Relaxed surfaces of CuBe7Zn4 (P-3m1)

Miller indices refer to the conventional cell with roughly a = 4.4 Å, c = 7.2 Å. A slab's termination, or an adsorbate's site, needn't be the most stable one. Unless it was free, the lattice is the bulk crystal's, which may come from another functional.

A (10-10) slab (14 Be, 2 Cu and 8 Zn atoms), relaxed in RPBE:
24
Lattice="4.4295 0 0 0 7.562 0 0 0 20.5334" pbc="T T F"
Zn 0 4.153 7.132
Be 2.215 5.588 7.148
Zn 0 6.954 7.102
Be 1.087 1.96 7.671
Be 3.343 1.96 7.671
Cu 2.215 0.025 8.187
Be 2.215 3.786 8.282
Be 1.132 5.614 9.026
Be 3.297 5.614 9.026
Zn 0 0.485 9.619
Be 2.215 1.922 9.564
Zn 0 3.334 9.654
Zn 2.215 4.228 10.88
Zn 2.215 7.077 10.914
Be 0 5.64 10.97
Be 1.082 1.948 11.507
Be 3.347 1.948 11.507
Be 0 3.776 12.252
Cu 0 7.537 12.346
Be 1.128 5.602 12.863
Be 3.302 5.602 12.863
Zn 2.215 0.608 13.431
Be 0 1.974 13.386
Zn 2.215 3.409 13.402

A (10-10) slab with Cl added as an adsorbate (28 Be, 1 Cl, 4 Cu and 16 Zn atoms), relaxed in RPBE with the first 24 atoms held:
49
Lattice="4.4295 7.562 0 -4.4295 7.562 0 0 0 20.5334" pbc="T T F"
Zn 0 4.153 5.882
Be -2.215 5.588 5.898
Be 2.215 5.588 5.898
Zn 0 6.954 5.852
Zn 0 11.715 5.882
Zn 0 14.516 5.852
Be -1.087 1.96 6.421
Be 1.087 1.96 6.421
Be -1.087 9.522 6.421
Be 1.087 9.522 6.421
Cu -2.215 7.587 6.937
Cu 2.215 7.587 6.937
Be -2.215 3.786 7.032
Be 2.215 3.786 7.032
Be -1.132 5.614 7.776
Be 1.132 5.614 7.776
Be -1.132 13.176 7.776
Be 1.132 13.176 7.776
Be -2.215 9.484 8.314
Be 2.215 9.484 8.314
Zn 0 0.485 8.369
Zn 0 3.334 8.404
Zn 0 8.048 8.369
Zn 0 10.896 8.404
Zn -2.211 4.226 9.598
Zn 2.211 4.226 9.598
Zn -2.219 7.034 9.581
Zn 2.219 7.034 9.581
Be 0 5.632 9.712
Be 0 13.18 9.712
Be -1.089 9.512 10.276
Be 1.089 9.512 10.276
Be -1.09 1.952 10.371
Be 1.09 1.952 10.371
Cu 0 7.523 11.047
Be 0 11.356 11.04
Cu 0 15.106 11.024
Be 0 3.779 11.062
Be -3.301 5.649 11.613
Be -1.116 5.583 11.628
Be 1.116 5.583 11.628
Be 3.301 5.649 11.613
Zn -2.189 7.946 12.114
Zn 2.189 7.946 12.114
Be 0 9.518 12.112
Zn -2.168 11.02 12.101
Zn 2.168 11.02 12.101
Be 0 1.924 12.359
Cl 0 1.89 14.298

A (10-10) slab with Cl added as an adsorbate (28 Be, 1 Cl, 4 Cu and 16 Zn atoms), relaxed in RPBE with the first 24 atoms held:
49
Lattice="4.4295 7.562 0 -4.4295 7.562 0 0 0 20.5334" pbc="T T F"
Zn 0 4.153 5.882
Be -2.215 5.588 5.898
Be 2.215 5.588 5.898
Zn 0 6.954 5.852
Zn 0 11.715 5.882
Zn 0 14.516 5.852
Be -1.087 1.96 6.421
Be 1.087 1.96 6.421
Be -1.087 9.522 6.421
Be 1.087 9.522 6.421
Cu -2.215 7.587 6.937
Cu 2.215 7.587 6.937
Be -2.215 3.786 7.032
Be 2.215 3.786 7.032
Be -1.132 5.614 7.776
Be 1.132 5.614 7.776
Be -1.132 13.176 7.776
Be 1.132 13.176 7.776
Be -2.215 9.484 8.314
Be 2.215 9.484 8.314
Zn 0 0.485 8.369
Zn 0 3.334 8.404
Zn 0 8.048 8.369
Zn 0 10.896 8.404
Zn -2.213 4.225 9.575
Zn 2.205 4.229 9.628
Zn -2.218 7.03 9.604
Zn 2.216 7.047 9.579
Be 0.004 5.638 9.712
Be 0.005 13.175 9.711
Be -1.082 9.51 10.233
Be 1.077 1.946 10.338
Be -1.1 1.952 10.334
Be 1.105 9.509 10.339
Be -0.005 3.781 11.043
Cu -0.005 15.106 11.011
Cu -0.015 7.529 11.063
Be -0.021 11.352 11.051
Be -1.128 5.599 11.617
Be 1.105 5.578 11.634
Be 3.29 5.633 11.605
Be -3.314 5.662 11.619
Zn 2.185 7.902 12.143
Zn -2.213 8.02 12.129
Be -0.075 9.516 12.113
Zn -2.198 10.975 12.13
Zn 2.156 11.061 12.092
Be -0.023 1.927 12.295
Cl -0.893 1.814 14.1

A (10-10) slab with Cl added as an adsorbate (28 Be, 1 Cl, 4 Cu and 16 Zn atoms), relaxed in RPBE with the first 24 atoms held:
49
Lattice="4.4295 7.562 0 -4.4295 7.562 0 0 0 20.5334" pbc="T T F"
Zn 0 4.153 5.882
Be -2.215 5.588 5.898
Be 2.215 5.588 5.898
Zn 0 6.954 5.852
Zn 0 11.715 5.882
Zn 0 14.516 5.852
Be -1.087 1.96 6.421
Be 1.087 1.96 6.421
Be -1.087 9.522 6.421
Be 1.087 9.522 6.421
Cu -2.215 7.587 6.937
Cu 2.215 7.587 6.937
Be -2.215 3.786 7.032
Be 2.215 3.786 7.032
Be -1.132 5.614 7.776
Be 1.132 5.614 7.776
Be -1.132 13.176 7.776
Be 1.132 13.176 7.776
Be -2.215 9.484 8.314
Be 2.215 9.484 8.314
Zn 0 0.485 8.369
Zn 0 3.334 8.404
Zn 0 8.048 8.369
Zn 0 10.896 8.404
Zn -2.215 4.237 9.618
Zn -2.215 7.06 9.608
Be 0.039 5.615 9.718
Zn 2.215 7.026 9.704
Be -0.039 13.177 9.718
Zn 2.215 4.214 9.752
Be -1.075 1.949 10.209
Be 1.068 1.881 10.213
Be -1.068 9.443 10.213
Be 1.075 9.511 10.209
Be 0.016 3.742 11.006
Cu 0.033 7.524 11.05
Be -0.016 11.303 11.006
Cu 4.397 7.524 11.051
Be -1.145 5.597 11.573
Be 1.145 13.159 11.573
Be 1.053 5.597 11.663
Be -1.052 13.158 11.664
Be -0.016 1.932 12.119
Zn 2.215 8.392 12.149
Be 0.016 9.493 12.119
Zn -2.214 7.876 12.178
Zn -2.215 10.506 12.161
Zn 2.215 11.019 12.159
Cl 2.215 5.534 13.402

A (10-10) slab with OH added as an adsorbate (28 Be, 4 Cu, 1 H, 1 O and 16 Zn atoms), relaxed in RPBE with the first 24 atoms held:
50
Lattice="4.4295 7.562 0 -4.4295 7.562 0 0 0 20.5334" pbc="T T F"
Zn 0 4.153 5.882
Be -2.215 5.588 5.898
Be 2.215 5.588 5.898
Zn 0 6.954 5.852
Zn 0 11.715 5.882
Zn 0 14.516 5.852
Be -1.087 1.96 6.421
Be 1.087 1.96 6.421
Be -1.087 9.522 6.421
Be 1.087 9.522 6.421
Cu -2.215 7.587 6.937
Cu 2.215 7.587 6.937
Be -2.215 3.786 7.032
Be 2.215 3.786 7.032
Be -1.132 5.614 7.776
Be 1.132 5.614 7.776
Be -1.132 13.176 7.776
Be 1.132 13.176 7.776
Be -2.215 9.484 8.314
Be 2.215 9.484 8.314
Zn 0 0.485 8.369
Zn 0 3.334 8.404
Zn 0 8.048 8.369
Zn 0 10.896 8.404
Zn 2.215 4.248 9.616
Zn 2.215 7.053 9.612
Zn -2.215 4.181 9.742
Be -0.079 5.609 9.737
Zn -2.215 7.083 9.668
Be 0.08 13.172 9.737
Be -1.066 1.865 10.214
Be 1.076 1.947 10.21
Be 1.066 9.427 10.214
Be -1.076 9.509 10.21
Be -0.03 3.733 10.999
Be 0.03 11.295 11
Cu -4.376 7.514 11.071
Cu -0.054 7.514 11.071
Be 1.149 5.595 11.561
Be -1.149 13.158 11.562
Be -1.047 5.578 11.717
Be 1.046 13.14 11.718
Be 0.015 1.933 12.129
Zn -2.215 8.46 12.132
Be -0.014 9.495 12.129
Zn 2.215 7.847 12.171
Zn 2.215 10.453 12.169
Zn -2.215 11.05 12.161
O -2.215 5.457 12.838
H -2.214 6.114 13.557

A (10-10) slab with OH added as an adsorbate (28 Be, 4 Cu, 1 H, 1 O and 16 Zn atoms), relaxed in RPBE with the first 24 atoms held:
50
Lattice="4.4295 7.562 0 -4.4295 7.562 0 0 0 20.5334" pbc="T T F"
Zn 0 4.153 5.882
Be -2.215 5.588 5.898
Be 2.215 5.588 5.898
Zn 0 6.954 5.852
Zn 0 11.715 5.882
Zn 0 14.516 5.852
Be -1.087 1.96 6.421
Be 1.087 1.96 6.421
Be -1.087 9.522 6.421
Be 1.087 9.522 6.421
Cu -2.215 7.587 6.937
Cu 2.215 7.587 6.937
Be -2.215 3.786 7.032
Be 2.215 3.786 7.032
Be -1.132 5.614 7.776
Be 1.132 5.614 7.776
Be -1.132 13.176 7.776
Be 1.132 13.176 7.776
Be -2.215 9.484 8.314
Be 2.215 9.484 8.314
Zn 0 0.485 8.369
Zn 0 3.334 8.404
Zn 0 8.048 8.369
Zn 0 10.896 8.404
Zn -2.211 4.196 9.624
Zn 2.202 4.236 9.62
Zn -2.233 7.035 9.631
Zn 2.218 7.055 9.553
Be 0.007 5.667 9.69
Be 0.008 13.186 9.723
Be -1.088 9.518 10.233
Be -1.1 1.949 10.291
Be 1.064 1.957 10.326
Be 1.109 9.511 10.353
Be 0.013 3.803 10.93
Cu -0.053 7.533 11.048
Cu 4.408 7.563 11.071
Be -0.018 11.357 11.065
Be -1.134 5.599 11.58
Be 1.088 5.562 11.616
Be 3.28 5.636 11.615
Be -3.319 5.673 11.643
Zn 2.137 7.835 12.081
Be -0.087 9.511 12.12
Zn -2.208 10.972 12.113
Zn -2.229 8.066 12.159
Zn 2.12 11.069 12.204
Be -0.05 1.994 12.305
O -0.968 2.392 13.533
H -0.569 2.959 14.212

A (10-10) slab with OH added as an adsorbate (28 Be, 4 Cu, 1 H, 1 O and 16 Zn atoms), relaxed in RPBE with the first 24 atoms held:
50
Lattice="4.4295 7.562 0 -4.4295 7.562 0 0 0 20.5334" pbc="T T F"
Zn 0 4.153 5.882
Be -2.215 5.588 5.898
Be 2.215 5.588 5.898
Zn 0 6.954 5.852
Zn 0 11.715 5.882
Zn 0 14.516 5.852
Be -1.087 1.96 6.421
Be 1.087 1.96 6.421
Be -1.087 9.522 6.421
Be 1.087 9.522 6.421
Cu -2.215 7.587 6.937
Cu 2.215 7.587 6.937
Be -2.215 3.786 7.032
Be 2.215 3.786 7.032
Be -1.132 5.614 7.776
Be 1.132 5.614 7.776
Be -1.132 13.176 7.776
Be 1.132 13.176 7.776
Be -2.215 9.484 8.314
Be 2.215 9.484 8.314
Zn 0 0.485 8.369
Zn 0 3.334 8.404
Zn 0 8.048 8.369
Zn 0 10.896 8.404
Zn -2.21 4.226 9.6
Zn 2.21 4.226 9.6
Zn -2.221 7.031 9.58
Zn 2.221 7.031 9.58
Be 0 5.632 9.711
Be 0 13.185 9.712
Be -1.092 9.513 10.279
Be 1.092 9.513 10.279
Be -1.088 1.954 10.364
Be 1.088 1.954 10.364
Cu 0 7.521 11.034
Be 0 11.361 11.037
Cu 0 15.113 11.034
Be 0 3.779 11.058
Be -1.115 5.577 11.628
Be 1.115 5.577 11.628
Be -3.299 5.659 11.613
Be 3.299 5.659 11.613
Zn -2.177 7.945 12.098
Zn 2.177 7.945 12.098
Be 0 9.518 12.114
Zn -2.154 11.029 12.101
Zn 2.154 11.029 12.101
Be 0 1.91 12.411
O 0 2.028 13.912
H 0 1.247 14.48

A (10-10) slab (28 Be, 4 Cu and 16 Zn atoms), relaxed in RPBE with the first 24 atoms held:
48
Lattice="4.4295 7.562 0 -4.4295 7.562 0 0 0 20.5334" pbc="T T F"
Zn 0 4.153 5.882
Be -2.215 5.588 5.898
Be 2.215 5.588 5.898
Zn 0 6.954 5.852
Zn 0 11.715 5.882
Zn 0 14.516 5.852
Be -1.087 1.96 6.421
Be 1.087 1.96 6.421
Be -1.087 9.522 6.421
Be 1.087 9.522 6.421
Cu -2.215 7.587 6.937
Cu 2.215 7.587 6.937
Be -2.215 3.786 7.032
Be 2.215 3.786 7.032
Be -1.132 5.614 7.776
Be 1.132 5.614 7.776
Be -1.132 13.176 7.776
Be 1.132 13.176 7.776
Be -2.215 9.484 8.314
Be 2.215 9.484 8.314
Zn 0 0.485 8.369
Zn 0 3.334 8.404
Zn 0 8.048 8.369
Zn 0 10.896 8.404
Zn -2.215 4.218 9.626
Zn 2.215 4.218 9.625
Zn -2.215 7.063 9.647
Zn 2.215 7.063 9.644
Be -0.001 5.628 9.718
Be 0.001 13.19 9.718
Be -1.082 1.938 10.254
Be 1.082 1.939 10.253
Be -1.082 9.501 10.253
Be 1.082 9.5 10.254
Be 0 3.769 11.008
Be 0 11.331 11.008
Cu -0.002 7.528 11.092
Cu 0.002 15.09 11.092
Be -1.129 5.596 11.613
Be 1.128 5.597 11.613
Be -1.128 13.159 11.613
Be 1.129 13.158 11.613
Be 0 1.962 12.131
Be 0 9.524 12.131
Zn -2.215 8.142 12.172
Zn 2.215 8.128 12.17
Zn -2.215 10.962 12.153
Zn 2.215 10.957 12.153
